Relaxed structures from a DFT study of an adlayer of Cp on Mo(111)

They can include metastable forms and reference structures, such as a clean host or a free molecule. Learned potentials proposed many of the starting structures, and made any amorphous part.

A slab (C20H20Mo108), relaxed in rev-vdW-DF2 with the first 54 atoms held:
148
Lattice="13.3588 0 0 -6.6794 11.5691 0 0 0 27.5" pbc="T T F"
Mo 0 2.571 6
Mo 4.453 2.571 6
Mo 8.906 2.571 6
Mo -2.226 6.427 6
Mo 2.227 6.427 6
Mo 6.679 6.427 6
Mo -4.453 10.284 6
Mo 0 10.284 6
Mo 4.453 10.284 6
Mo 2.227 1.286 6.909
Mo 6.679 1.286 6.909
Mo 11.132 1.286 6.909
Mo 0 5.142 6.909
Mo 4.453 5.142 6.909
Mo 8.906 5.142 6.909
Mo -2.226 8.998 6.909
Mo 2.226 8.998 6.909
Mo 6.679 8.998 6.909
Mo 0 0 7.818
Mo 4.453 0 7.818
Mo 8.906 0 7.818
Mo -2.227 3.856 7.818
Mo 2.226 3.856 7.818
Mo 6.679 3.856 7.818
Mo -4.453 7.713 7.818
Mo 0 7.713 7.818
Mo 4.453 7.713 7.818
Mo 0 2.571 8.727
Mo 4.453 2.571 8.727
Mo 8.906 2.571 8.727
Mo -2.226 6.427 8.727
Mo 2.227 6.427 8.727
Mo 6.679 6.427 8.727
Mo -4.453 10.284 8.727
Mo 0 10.284 8.727
Mo 4.453 10.284 8.727
Mo 2.227 1.286 9.636
Mo 6.679 1.286 9.636
Mo 11.132 1.286 9.636
Mo 0 5.142 9.636
Mo 4.453 5.142 9.636
Mo 8.906 5.142 9.636
Mo -2.226 8.998 9.636
Mo 2.226 8.998 9.636
Mo 6.679 8.998 9.636
Mo 0 0 10.545
Mo 4.453 0 10.545
Mo 8.906 0 10.545
Mo -2.227 3.856 10.545
Mo 2.226 3.856 10.545
Mo 6.679 3.856 10.545
Mo -4.453 7.713 10.545
Mo 0 7.713 10.545
Mo 4.453 7.713 10.545
Mo -0.007 2.557 11.46
Mo 4.45 2.573 11.485
Mo 8.902 2.567 11.461
Mo -2.243 6.432 11.464
Mo 2.236 6.437 11.45
Mo 6.676 6.428 11.471
Mo -4.439 10.297 11.479
Mo 0.003 10.279 11.489
Mo 4.459 10.281 11.474
Mo -0.013 5.139 12.345
Mo 2.228 1.285 12.401
Mo 6.68 1.279 12.365
Mo 11.145 1.273 12.384
Mo 4.45 5.136 12.385
Mo 8.901 5.15 12.375
Mo -2.227 9 12.403
Mo 2.231 8.998 12.4
Mo 6.694 9.005 12.358
Mo 2.203 3.864 13.247
Mo -0.011 7.697 13.248
Mo 4.465 0.008 13.312
Mo 6.667 3.864 13.288
Mo 11.115 3.856 13.276
Mo -4.472 7.748 13.288
Mo 4.471 7.721 13.314
Mo -6.655 11.551 13.318
Mo 2.242 11.552 13.298
Mo 2.23 6.432 14.139
Mo -0.037 2.587 14.184
Mo 8.964 2.591 14.182
Mo -2.275 6.416 14.194
Mo 6.688 6.411 14.189
Mo -4.369 10.315 14.238
Mo 4.449 10.284 14.241
Mo 4.424 2.587 14.251
Mo 0.007 10.255 14.265
Mo 6.754 1.326 14.976
Mo 11.175 1.312 15.041
Mo -0.055 5.127 14.996
Mo 8.925 5.135 15.035
Mo 2.182 1.318 15.118
Mo 4.446 5.179 15.098
Mo -2.207 8.95 15.123
Mo 2.259 8.962 15.112
Mo 6.683 9.005 15.082
Mo 0.018 0.013 15.799
Mo 4.591 0.087 15.839
Mo 8.9 0.096 15.767
Mo 6.739 3.761 15.76
Mo 2.066 4.019 15.782
Mo 0.042 7.5 15.782
Mo 4.445 7.684 15.814
Mo 8.89 7.727 15.861
Mo 11.078 3.845 15.97
C 3.869 2.084 16.731
C -0.706 10.047 16.738
C 4.662 3.417 16.764
C 0.841 10.056 16.763
C 6.241 8.379 17.267
C 6.992 9.675 17.272
H 4.505 1.318 17.354
C 2.572 2.376 17.402
H 5.652 3.228 17.35
C 3.773 4.392 17.437
C -1.114 8.78 17.403
C 1.233 8.786 17.425
H -1.046 10.985 17.354
H 1.187 10.997 17.353
H 5.198 8.399 17.701
H 6.454 10.564 17.718
C 7.172 7.361 17.762
C -5.017 9.354 17.753
H 1.957 1.597 17.859
C 2.581 3.728 17.905
H 4.146 5.299 17.917
H -2.377 6.205 17.904
C 0.058 8.097 17.9
H 2.206 8.648 17.9
H -2.093 8.657 17.871
C 9.881 4.248 17.993
C -1.17 4.326 18.017
H 8.835 4.549 18.029
H -0.152 4.706 18.036
C -2.351 5.122 17.971
H 6.899 6.33 17.977
H -4.256 10.099 17.974
H 9.756 2.011 18.101
H -0.9 2.1 18.12
C 10.369 2.908 18.053
C -1.567 2.957 18.067
C 8.392 7.984 18.117
H 0.056 7.302 18.646
H -4.132 7.484 18.614
H 1.904 4.12 18.664

A slab (C20H20Mo108), relaxed in rev-vdW-DF2 with the first 54 atoms held:
148
Lattice="13.3588 0 0 -6.6794 11.5691 0 0 0 27.5" pbc="T T F"
Mo 0 2.571 6
Mo 4.453 2.571 6
Mo 8.906 2.571 6
Mo -2.226 6.427 6
Mo 2.227 6.427 6
Mo 6.679 6.427 6
Mo -4.453 10.284 6
Mo 0 10.284 6
Mo 4.453 10.284 6
Mo 2.227 1.286 6.909
Mo 6.679 1.286 6.909
Mo 11.132 1.286 6.909
Mo 0 5.142 6.909
Mo 4.453 5.142 6.909
Mo 8.906 5.142 6.909
Mo -2.226 8.998 6.909
Mo 2.226 8.998 6.909
Mo 6.679 8.998 6.909
Mo 0 0 7.818
Mo 4.453 0 7.818
Mo 8.906 0 7.818
Mo -2.227 3.856 7.818
Mo 2.226 3.856 7.818
Mo 6.679 3.856 7.818
Mo -4.453 7.713 7.818
Mo 0 7.713 7.818
Mo 4.453 7.713 7.818
Mo 0 2.571 8.727
Mo 4.453 2.571 8.727
Mo 8.906 2.571 8.727
Mo -2.226 6.427 8.727
Mo 2.227 6.427 8.727
Mo 6.679 6.427 8.727
Mo -4.453 10.284 8.727
Mo 0 10.284 8.727
Mo 4.453 10.284 8.727
Mo 2.227 1.286 9.636
Mo 6.679 1.286 9.636
Mo 11.132 1.286 9.636
Mo 0 5.142 9.636
Mo 4.453 5.142 9.636
Mo 8.906 5.142 9.636
Mo -2.226 8.998 9.636
Mo 2.226 8.998 9.636
Mo 6.679 8.998 9.636
Mo 0 0 10.545
Mo 4.453 0 10.545
Mo 8.906 0 10.545
Mo -2.227 3.856 10.545
Mo 2.226 3.856 10.545
Mo 6.679 3.856 10.545
Mo -4.453 7.713 10.545
Mo 0 7.713 10.545
Mo 4.453 7.713 10.545
Mo 0.008 2.572 11.473
Mo 4.451 2.566 11.489
Mo 8.9 2.57 11.476
Mo -2.231 6.423 11.466
Mo 2.228 6.432 11.463
Mo 6.676 6.426 11.46
Mo -4.461 10.286 11.463
Mo 0.008 10.281 11.469
Mo 4.455 10.292 11.468
Mo 6.678 8.996 12.334
Mo 2.237 1.291 12.405
Mo 6.682 1.279 12.402
Mo 11.139 1.293 12.361
Mo -0.011 5.143 12.394
Mo 4.45 5.139 12.373
Mo 8.917 5.136 12.373
Mo -2.224 8.985 12.372
Mo 2.23 8.998 12.394
Mo -0.006 0.012 13.32
Mo 8.916 0.015 13.297
Mo 6.669 3.842 13.295
Mo 11.135 3.831 13.292
Mo 2.228 3.858 13.302
Mo -0.006 7.712 13.29
Mo 4.463 7.746 13.291
Mo 8.876 7.728 13.27
Mo -2.223 11.55 13.251
Mo -4.455 10.268 14.146
Mo 0.017 2.596 14.226
Mo 8.881 2.588 14.213
Mo -2.241 6.426 14.216
Mo 2.187 6.447 14.212
Mo 6.705 6.423 14.163
Mo 0.02 10.249 14.197
Mo 4.453 10.298 14.191
Mo 4.454 2.55 14.319
Mo -0.054 5.172 15.049
Mo 8.935 5.164 15.019
Mo 4.459 5.252 14.994
Mo -2.237 8.963 15.034
Mo 2.198 1.239 15.119
Mo 6.706 1.234 15.103
Mo 11.134 1.304 15.112
Mo 2.238 9.005 15.051
Mo 6.659 9.012 15.074
Mo 2.256 3.977 15.747
Mo 8.944 0.03 15.83
Mo 11.077 3.834 15.839
Mo 6.658 3.973 15.757
Mo 4.443 7.696 15.792
Mo -2.225 11.372 15.776
Mo -6.622 11.567 15.807
Mo 8.878 7.672 15.852
Mo -0.001 7.712 15.955
C 3.692 2.41 16.716
C 5.232 2.412 16.713
H 3.343 3.356 17.299
H 5.583 3.352 17.312
C 6.238 8.388 17.291
C 7.034 9.661 17.273
C 10.706 0.705 17.431
C 3.292 1.135 17.38
C 5.641 1.13 17.356
C 11.407 2.008 17.461
H -0.883 2.072 17.683
H 5.196 8.437 17.718
C -4.98 9.299 17.738
H 4.555 11.351 17.691
H 6.612 1.013 17.84
C 7.14 7.352 17.783
H 6.561 10.557 17.762
C 4.468 0.452 17.867
H 2.323 1.022 17.873
C 9.347 0.952 17.929
C 10.453 2.99 17.962
H -1.727 6.172 17.987
H 6.842 6.327 17.991
C 0.467 6.651 18.049
C -0.931 6.913 17.997
C 1.149 7.904 18.036
C -1.12 8.327 17.952
H -2.075 8.849 17.966
C 0.17 8.938 17.982
H -4.2 10.022 17.958
H 0.362 10.008 17.956
H 0.933 5.671 18.122
C 8.389 7.929 18.105
H 2.225 8.045 18.103
C 9.227 2.336 18.203
H 8.722 0.187 18.409
H 10.709 3.964 18.395
H 8.331 2.825 18.589
H -4.134 7.399 18.572
H -2.2 11.264 18.653

A slab (C20H20Mo108), relaxed in rev-vdW-DF2 with the first 54 atoms held:
148
Lattice="13.3588 0 0 -6.6794 11.5691 0 0 0 27.5" pbc="T T F"
Mo 0 2.571 6
Mo 4.453 2.571 6
Mo 8.906 2.571 6
Mo -2.226 6.427 6
Mo 2.227 6.427 6
Mo 6.679 6.427 6
Mo -4.453 10.284 6
Mo 0 10.284 6
Mo 4.453 10.284 6
Mo 2.227 1.286 6.909
Mo 6.679 1.286 6.909
Mo 11.132 1.286 6.909
Mo 0 5.142 6.909
Mo 4.453 5.142 6.909
Mo 8.906 5.142 6.909
Mo -2.226 8.998 6.909
Mo 2.226 8.998 6.909
Mo 6.679 8.998 6.909
Mo 0 0 7.818
Mo 4.453 0 7.818
Mo 8.906 0 7.818
Mo -2.227 3.856 7.818
Mo 2.226 3.856 7.818
Mo 6.679 3.856 7.818
Mo -4.453 7.713 7.818
Mo 0 7.713 7.818
Mo 4.453 7.713 7.818
Mo 0 2.571 8.727
Mo 4.453 2.571 8.727
Mo 8.906 2.571 8.727
Mo -2.226 6.427 8.727
Mo 2.227 6.427 8.727
Mo 6.679 6.427 8.727
Mo -4.453 10.284 8.727
Mo 0 10.284 8.727
Mo 4.453 10.284 8.727
Mo 2.227 1.286 9.636
Mo 6.679 1.286 9.636
Mo 11.132 1.286 9.636
Mo 0 5.142 9.636
Mo 4.453 5.142 9.636
Mo 8.906 5.142 9.636
Mo -2.226 8.998 9.636
Mo 2.226 8.998 9.636
Mo 6.679 8.998 9.636
Mo 0 0 10.545
Mo 4.453 0 10.545
Mo 8.906 0 10.545
Mo -2.227 3.856 10.545
Mo 2.226 3.856 10.545
Mo 6.679 3.856 10.545
Mo -4.453 7.713 10.545
Mo 0 7.713 10.545
Mo 4.453 7.713 10.545
Mo -0.001 2.558 11.461
Mo 4.46 2.567 11.452
Mo 8.911 2.575 11.491
Mo -2.239 6.435 11.455
Mo 2.237 6.434 11.461
Mo 6.674 6.426 11.471
Mo -4.455 10.289 11.471
Mo -0.001 10.278 11.49
Mo 4.444 10.289 11.482
Mo 0.003 5.14 12.344
Mo 2.222 1.279 12.375
Mo 6.688 1.28 12.363
Mo 11.136 1.28 12.417
Mo 4.457 5.149 12.375
Mo 8.905 5.139 12.392
Mo -2.224 9 12.392
Mo 2.234 8.998 12.417
Mo 6.672 9.003 12.356
Mo -0.004 7.697 13.25
Mo 8.903 0.002 13.318
Mo -2.215 3.868 13.25
Mo 2.234 3.852 13.266
Mo 6.688 3.864 13.287
Mo 4.459 7.736 13.317
Mo 8.876 7.73 13.281
Mo -2.229 11.558 13.287
Mo 6.663 11.552 13.318
Mo 0.034 2.585 14.183
Mo 4.402 2.6 14.179
Mo 2.232 6.391 14.184
Mo 6.7 6.407 14.193
Mo -2.279 6.457 14.157
Mo -4.426 10.276 14.193
Mo 8.938 2.578 14.265
Mo 0.01 10.253 14.264
Mo 4.379 10.326 14.29
Mo 2.207 1.31 15.028
Mo 6.61 1.325 14.977
Mo 0.033 5.123 14.994
Mo 4.422 5.147 15.028
Mo 11.197 1.322 15.137
Mo 8.908 5.168 15.102
Mo 2.227 8.924 15.137
Mo -2.248 8.983 15.102
Mo 6.665 9.007 15.082
Mo 0.029 0.019 15.793
Mo 4.495 0.104 15.759
Mo 8.793 0.065 15.846
Mo 6.611 3.767 15.758
Mo -2.073 4.025 15.786
Mo -0.069 7.495 15.785
Mo 4.452 7.68 15.793
Mo 8.868 7.734 15.879
Mo 2.275 3.829 15.962
C 9.488 2.072 16.733
C 0.722 10.028 16.734
C 8.69 3.399 16.767
C -0.826 10.056 16.768
H 7.7 3.21 17.349
C 6.251 8.382 17.274
C 7.001 9.679 17.273
H 8.855 1.302 17.353
C 10.786 2.372 17.404
C 9.576 4.382 17.432
C -1.233 8.796 17.432
C 1.112 8.755 17.404
H -1.158 11.006 17.351
H 1.072 10.962 17.353
H 5.21 8.395 17.709
H 6.472 10.575 17.708
C 7.19 7.369 17.768
C -5.01 9.369 17.767
H 11.4 1.594 17.862
C 10.771 3.723 17.906
H 9.197 5.288 17.906
C -0.065 8.091 17.905
H 2.093 8.613 17.862
H -2.207 8.669 17.906
H 0.588 2.266 18.013
C 2.779 2.749 18.036
C 1.38 3.012 18.015
C 3.462 4.001 18.032
C 1.194 4.426 17.995
H 0.24 4.947 18.003
C 2.483 5.035 18.007
H 2.68 6.105 17.993
H 6.914 6.34 17.989
H -4.257 10.122 17.989
H 3.247 1.769 18.092
H 4.54 4.14 18.087
C 8.402 8.003 18.134
H -4.111 7.514 18.627
H -1.907 4.122 18.658
H -0.069 7.299 18.655

A slab (C20H20Mo108), relaxed in rev-vdW-DF2 with the first 54 atoms held:
148
Lattice="13.3588 0 0 -6.6794 11.5691 0 0 0 27.5" pbc="T T F"
Mo 0 2.571 6
Mo 4.453 2.571 6
Mo 8.906 2.571 6
Mo -2.226 6.427 6
Mo 2.227 6.427 6
Mo 6.679 6.427 6
Mo -4.453 10.284 6
Mo 0 10.284 6
Mo 4.453 10.284 6
Mo 2.227 1.286 6.909
Mo 6.679 1.286 6.909
Mo 11.132 1.286 6.909
Mo 0 5.142 6.909
Mo 4.453 5.142 6.909
Mo 8.906 5.142 6.909
Mo -2.226 8.998 6.909
Mo 2.226 8.998 6.909
Mo 6.679 8.998 6.909
Mo 0 0 7.818
Mo 4.453 0 7.818
Mo 8.906 0 7.818
Mo -2.227 3.856 7.818
Mo 2.226 3.856 7.818
Mo 6.679 3.856 7.818
Mo -4.453 7.713 7.818
Mo 0 7.713 7.818
Mo 4.453 7.713 7.818
Mo 0 2.571 8.727
Mo 4.453 2.571 8.727
Mo 8.906 2.571 8.727
Mo -2.226 6.427 8.727
Mo 2.227 6.427 8.727
Mo 6.679 6.427 8.727
Mo -4.453 10.284 8.727
Mo 0 10.284 8.727
Mo 4.453 10.284 8.727
Mo 2.227 1.286 9.636
Mo 6.679 1.286 9.636
Mo 11.132 1.286 9.636
Mo 0 5.142 9.636
Mo 4.453 5.142 9.636
Mo 8.906 5.142 9.636
Mo -2.226 8.998 9.636
Mo 2.226 8.998 9.636
Mo 6.679 8.998 9.636
Mo 0 0 10.545
Mo 4.453 0 10.545
Mo 8.906 0 10.545
Mo -2.227 3.856 10.545
Mo 2.226 3.856 10.545
Mo 6.679 3.856 10.545
Mo -4.453 7.713 10.545
Mo 0 7.713 10.545
Mo 4.453 7.713 10.545
Mo -0.001 2.564 11.461
Mo 4.448 2.574 11.49
Mo 8.904 2.566 11.464
Mo -2.237 6.433 11.468
Mo 2.227 6.439 11.467
Mo 6.675 6.42 11.472
Mo -4.449 10.294 11.473
Mo 0.003 10.284 11.469
Mo 4.465 10.274 11.469
Mo 11.139 1.278 12.337
Mo 2.237 1.296 12.398
Mo 6.688 1.281 12.373
Mo 4.445 5.138 12.404
Mo 8.914 5.143 12.376
Mo -0.016 5.152 12.376
Mo -2.226 8.993 12.387
Mo 2.231 8.995 12.395
Mo 6.689 8.99 12.351
Mo 4.457 0.013 13.296
Mo 6.667 3.848 13.296
Mo 11.13 3.841 13.272
Mo 2.206 3.877 13.264
Mo -0.012 7.715 13.291
Mo 4.47 7.707 13.313
Mo 8.869 7.737 13.283
Mo -6.677 11.567 13.317
Mo 2.265 11.557 13.282
Mo -0.016 2.582 14.149
Mo 8.925 2.574 14.173
Mo -2.264 6.447 14.224
Mo 2.183 6.448 14.193
Mo 6.697 6.386 14.205
Mo 0.02 10.246 14.213
Mo -4.418 10.293 14.196
Mo 4.465 10.276 14.191
Mo 4.432 2.592 14.303
Mo 6.772 1.227 14.988
Mo -0.066 5.145 15.042
Mo 8.956 5.133 15.027
Mo -2.212 8.969 15.044
Mo 2.178 1.287 15.109
Mo 11.137 1.284 15.083
Mo 4.429 5.188 15.115
Mo 2.237 8.996 15.055
Mo 6.681 9.014 15.087
Mo -2.102 11.561 15.745
Mo 0.07 0.004 15.806
Mo 8.926 0.037 15.829
Mo 6.782 3.763 15.753
Mo 11.081 3.8 15.84
Mo 2.031 3.953 15.794
Mo 4.448 7.705 15.793
Mo 8.897 7.688 15.859
Mo -0.015 7.719 15.955
C 3.931 2.003 16.72
C 4.698 3.343 16.718
H 4.586 1.232 17.302
H 5.684 3.185 17.32
C 6.243 8.379 17.279
C 7.017 9.666 17.287
C 10.677 0.659 17.425
C 11.542 1.859 17.397
C 2.633 2.281 17.395
C 3.784 4.327 17.37
H -0.739 1.792 17.603
H 4.411 11.24 17.647
H 5.201 8.414 17.718
C 7.167 7.35 17.756
C -4.993 9.324 17.758
H 6.519 10.547 17.773
C 9.384 1.086 17.948
H 2.057 1.496 17.89
C 10.746 2.963 17.946
C 2.619 3.639 17.882
H 4.159 5.231 17.856
H 6.894 6.315 17.95
H -2.076 6.543 17.899
H 0.381 5.45 18.044
C 0.162 6.514 18.005
C -1.139 7.093 17.958
C -0.996 8.512 17.97
C 0.399 8.808 18.029
H -1.806 9.239 18.006
H -4.226 10.059 17.991
H 2.194 7.465 18.109
C 1.113 7.576 18.052
C 8.4 7.952 18.106
H 0.832 9.804 18.071
C 9.449 2.466 18.225
H 8.612 0.429 18.363
H -2.193 3.866 18.411
H 8.633 3.062 18.633
H -4.121 7.438 18.584
H 1.969 4.014 18.674

A slab (C25H25Mo108), relaxed in rev-vdW-DF2 with the first 54 atoms held:
158
Lattice="13.3588 0 0 -6.6794 11.5691 0 0 0 27.5" pbc="T T F"
Mo 0 2.571 6
Mo 4.453 2.571 6
Mo 8.906 2.571 6
Mo -2.226 6.427 6
Mo 2.227 6.427 6
Mo 6.679 6.427 6
Mo -4.453 10.284 6
Mo 0 10.284 6
Mo 4.453 10.284 6
Mo 2.227 1.286 6.909
Mo 6.679 1.286 6.909
Mo 11.132 1.286 6.909
Mo 0 5.142 6.909
Mo 4.453 5.142 6.909
Mo 8.906 5.142 6.909
Mo -2.226 8.998 6.909
Mo 2.226 8.998 6.909
Mo 6.679 8.998 6.909
Mo 0 0 7.818
Mo 4.453 0 7.818
Mo 8.906 0 7.818
Mo -2.227 3.856 7.818
Mo 2.226 3.856 7.818
Mo 6.679 3.856 7.818
Mo -4.453 7.713 7.818
Mo 0 7.713 7.818
Mo 4.453 7.713 7.818
Mo 0 2.571 8.727
Mo 4.453 2.571 8.727
Mo 8.906 2.571 8.727
Mo -2.226 6.427 8.727
Mo 2.227 6.427 8.727
Mo 6.679 6.427 8.727
Mo -4.453 10.284 8.727
Mo 0 10.284 8.727
Mo 4.453 10.284 8.727
Mo 2.227 1.286 9.636
Mo 6.679 1.286 9.636
Mo 11.132 1.286 9.636
Mo 0 5.142 9.636
Mo 4.453 5.142 9.636
Mo 8.906 5.142 9.636
Mo -2.226 8.998 9.636
Mo 2.226 8.998 9.636
Mo 6.679 8.998 9.636
Mo 0 0 10.545
Mo 4.453 0 10.545
Mo 8.906 0 10.545
Mo -2.227 3.856 10.545
Mo 2.226 3.856 10.545
Mo 6.679 3.856 10.545
Mo -4.453 7.713 10.545
Mo 0 7.713 10.545
Mo 4.453 7.713 10.545
Mo -0.007 2.58 11.464
Mo 4.457 2.57 11.479
Mo 8.894 2.567 11.472
Mo -2.219 6.428 11.461
Mo 2.23 6.421 11.493
Mo 6.678 6.426 11.457
Mo -4.451 10.29 11.451
Mo 0.004 10.278 11.481
Mo 4.443 10.286 11.463
Mo 2.243 1.286 12.344
Mo 8.902 5.147 12.337
Mo -2.213 9.01 12.327
Mo 6.678 8.997 12.342
Mo 6.67 1.276 12.411
Mo 11.131 1.286 12.368
Mo 0.019 5.149 12.383
Mo 4.452 5.139 12.417
Mo 2.229 8.978 12.42
Mo 0 0.022 13.264
Mo 4.45 0 13.308
Mo 2.232 3.822 13.307
Mo 6.677 3.862 13.302
Mo 11.093 3.867 13.294
Mo -4.437 7.727 13.276
Mo 0.01 7.718 13.306
Mo 4.461 7.714 13.263
Mo 2.207 11.551 13.31
Mo -4.458 10.303 14.119
Mo 0.009 2.568 14.163
Mo 4.447 2.571 14.242
Mo 8.871 2.555 14.169
Mo 6.71 6.417 14.171
Mo -2.245 6.454 14.166
Mo 0.035 10.269 14.234
Mo 4.437 10.303 14.186
Mo 2.247 6.406 14.347
Mo 11.123 1.287 14.999
Mo -0.084 5.1 15.009
Mo -2.247 9.004 15.042
Mo 6.708 9.045 14.984
Mo 2.196 1.209 15.111
Mo 6.645 1.302 15.075
Mo 4.497 5.083 15.126
Mo 8.88 5.202 15.085
Mo 2.26 9.03 15.13
Mo -2.198 3.862 15.735
Mo 13.315 0.025 15.79
Mo -0.053 7.653 15.824
Mo 4.692 7.782 15.776
Mo 8.832 7.797 15.805
Mo 2.069 3.768 15.857
Mo 6.741 3.881 15.884
Mo -2.185 11.478 15.861
Mo 8.943 0.073 15.971
C 2.765 5.796 16.651
C 2.032 7.14 16.663
H 2.071 5.094 17.248
C 4.071 6.028 17.323
H 1.048 6.94 17.264
C 2.954 8.072 17.348
C -2.778 9.281 17.252
C 1.601 0.612 17.404
C 8.706 4.707 17.358
C -1.694 8.27 17.412
C 2.421 1.847 17.459
H 8.73 2.607 17.542
C 8.961 6.16 17.461
H -1.894 7.193 17.457
H -3.853 9.01 17.468
H 9.569 4.067 17.628
H -4.661 11.197 17.606
H 11.162 1.466 17.663
H 3.493 1.82 17.681
H -3.376 6.454 17.721
C 10.202 0.961 17.766
C 8.925 1.584 17.775
H 4.613 5.207 17.792
H 2.605 8.981 17.804
C 0.284 0.962 17.928
C 4.097 7.368 17.855
C 1.571 2.886 18.035
C 7.408 4.462 18.027
C -2.305 10.472 17.999
C 7.939 0.618 18.072
H 4.108 10.401 18.126
C 3.323 11.151 18.067
H 6.874 0.807 18.16
C 7.848 6.731 18.194
H 12.927 0.237 18.335
C 0.287 2.328 18.265
C -0.704 8.838 18.296
C 1.928 10.947 18.261
H -2.974 11.214 18.444
H 7.142 3.518 18.52
C 6.952 5.723 18.515
H 7.766 7.765 18.531
H 1.433 10.03 18.546
H 1.947 3.715 18.637
H 4.779 7.74 18.62
C -1.083 10.129 18.635
H -0.545 2.873 18.715
H 0.122 8.285 18.742
H 6.054 5.86 19.114
H -0.564 10.773 19.341

A slab (C25H25Mo108), relaxed in rev-vdW-DF2 with the first 54 atoms held:
158
Lattice="13.3588 0 0 -6.6794 11.5691 0 0 0 27.5" pbc="T T F"
Mo 0 2.571 6
Mo 4.453 2.571 6
Mo 8.906 2.571 6
Mo -2.226 6.427 6
Mo 2.227 6.427 6
Mo 6.679 6.427 6
Mo -4.453 10.284 6
Mo 0 10.284 6
Mo 4.453 10.284 6
Mo 2.227 1.286 6.909
Mo 6.679 1.286 6.909
Mo 11.132 1.286 6.909
Mo 0 5.142 6.909
Mo 4.453 5.142 6.909
Mo 8.906 5.142 6.909
Mo -2.226 8.998 6.909
Mo 2.226 8.998 6.909
Mo 6.679 8.998 6.909
Mo 0 0 7.818
Mo 4.453 0 7.818
Mo 8.906 0 7.818
Mo -2.227 3.856 7.818
Mo 2.226 3.856 7.818
Mo 6.679 3.856 7.818
Mo -4.453 7.713 7.818
Mo 0 7.713 7.818
Mo 4.453 7.713 7.818
Mo 0 2.571 8.727
Mo 4.453 2.571 8.727
Mo 8.906 2.571 8.727
Mo -2.226 6.427 8.727
Mo 2.227 6.427 8.727
Mo 6.679 6.427 8.727
Mo -4.453 10.284 8.727
Mo 0 10.284 8.727
Mo 4.453 10.284 8.727
Mo 2.227 1.286 9.636
Mo 6.679 1.286 9.636
Mo 11.132 1.286 9.636
Mo 0 5.142 9.636
Mo 4.453 5.142 9.636
Mo 8.906 5.142 9.636
Mo -2.226 8.998 9.636
Mo 2.226 8.998 9.636
Mo 6.679 8.998 9.636
Mo 0 0 10.545
Mo 4.453 0 10.545
Mo 8.906 0 10.545
Mo -2.227 3.856 10.545
Mo 2.226 3.856 10.545
Mo 6.679 3.856 10.545
Mo -4.453 7.713 10.545
Mo 0 7.713 10.545
Mo 4.453 7.713 10.545
Mo 0.001 2.565 11.458
Mo 4.449 2.57 11.496
Mo 8.901 2.574 11.455
Mo -2.234 6.436 11.46
Mo 2.224 6.444 11.472
Mo 6.665 6.42 11.468
Mo -4.449 10.287 11.467
Mo 0.009 10.282 11.495
Mo 4.462 10.273 11.461
Mo 11.143 1.281 12.317
Mo 0.001 5.136 12.338
Mo 2.236 1.291 12.401
Mo 6.679 1.27 12.403
Mo 4.445 5.139 12.402
Mo 8.906 5.153 12.356
Mo -2.223 8.992 12.393
Mo 2.218 9 12.405
Mo 6.69 8.997 12.353
Mo 4.46 0.001 13.282
Mo 8.952 0.005 13.254
Mo -2.217 3.845 13.277
Mo 6.663 3.848 13.295
Mo 2.204 3.878 13.258
Mo -0.007 7.707 13.313
Mo 4.46 7.716 13.304
Mo 8.856 7.721 13.272
Mo -6.672 11.562 13.303
Mo 8.938 2.589 14.142
Mo 4.479 10.273 14.144
Mo 0.004 2.571 14.15
Mo -2.244 6.416 14.176
Mo 6.673 6.397 14.194
Mo 2.2 6.463 14.21
Mo -4.446 10.297 14.221
Mo 4.441 2.546 14.333
Mo 0.009 10.274 14.329
Mo 8.963 5.153 15.004
Mo -2.322 8.891 15.02
Mo 2.154 1.298 15.13
Mo 6.801 1.308 15.064
Mo 11.167 1.304 15.078
Mo -0.053 5.109 15.065
Mo 4.424 5.19 15.094
Mo 2.275 8.993 15.118
Mo 6.686 8.996 15.121
Mo -2.252 11.477 15.749
Mo 9.066 0.069 15.804
Mo 6.788 3.825 15.763
Mo 11.08 3.814 15.831
Mo 2.094 3.953 15.792
Mo 8.85 7.661 15.841
Mo 0.009 0.077 15.855
Mo -0.092 7.656 15.874
Mo 4.512 7.685 15.852
C 3.957 2.016 16.716
C 4.747 3.336 16.724
C 0.543 9.7 16.68
C -0.222 11.032 16.67
H -0.112 4.889 17.146
H -1.237 10.78 17.238
H 4.543 1.204 17.279
H 5.732 3.194 17.338
H -0.131 8.995 17.282
C 7.325 0.424 17.404
C 11.537 0.699 17.399
C 10.777 1.972 17.397
C 2.667 2.304 17.391
C 3.838 4.332 17.361
C -0.131 6.001 17.388
C 5.971 8.866 17.446
C 1.83 9.967 17.388
C 7.451 8.842 17.469
H 9.701 2.003 17.581
H 4.348 11.33 17.63
H -2.334 6.353 17.7
H -5.32 9.741 17.676
H 5.433 9.771 17.729
H 4.223 5.234 17.837
H 6.947 1.338 17.868
H 2.076 1.515 17.854
C 2.672 3.656 17.882
H 2.037 6.347 17.896
C 5.525 7.556 17.937
H 2.388 9.169 17.882
C 1.785 11.301 17.926
C -0.506 0.993 17.973
C -1.708 2.98 17.984
C -1.312 6.619 17.964
C 7.843 7.532 17.972
C 0.997 6.606 18.078
C 6.678 6.777 18.211
C -0.482 2.37 18.303
H -2.048 3.927 18.419
H 8.827 7.276 18.384
H 4.559 7.385 18.434
H 0.122 0.251 18.483
H 2.016 4.066 18.65
H 6.673 5.755 18.593
H 9.117 0.11 18.712
H 0.34 2.876 18.803
C -0.905 7.471 19.013
C 0.502 7.449 19.091
H -1.57 8.082 19.622
H 1.107 8.042 19.776
